Relaxed crystal structures

ThAsTe (P4/nmm), relaxed in r2SCAN:
{"group": "P4/nmm", "origin": 2, "cell": {"a": 4.327, "c": 8.876}, "sites": [["Th", "2c", 0.25, 0.25, 0.2407], ["As", "2a", 0.75, 0.25, 0], ["Te", "2c", 0.25, 0.25, 0.6287]]}

Lu7Ni2Te2 (Imm2), relaxed in PBEsol:
{"group": "Imm2", "cell": {"a": 3.736, "b": 14.981, "c": 9.234}, "sites": [["Lu", "2a", 0, 0, 0], ["Lu", "4d", 0, 0.1349, 0.4189], ["Lu", "4d", 0, 0.3149, 0.625], ["Lu", "4d", 0, 0.3536, 0.272], ["Ni", "4d", 0, 0.2356, 0.9313], ["Te", "2a", 0, 0, 0.6616], ["Te", "2b", 0, 0.5, 0.7678]]}

LaSbTe (P4/nmm), relaxed in r2SCAN:
{"group": "P4/nmm", "origin": 2, "cell": {"a": 4.415, "c": 9.721}, "sites": [["La", "2c", 0.25, 0.25, 0.2776], ["Sb", "2a", 0.75, 0.25, 0], ["Te", "2c", 0.25, 0.25, 0.6272]]}
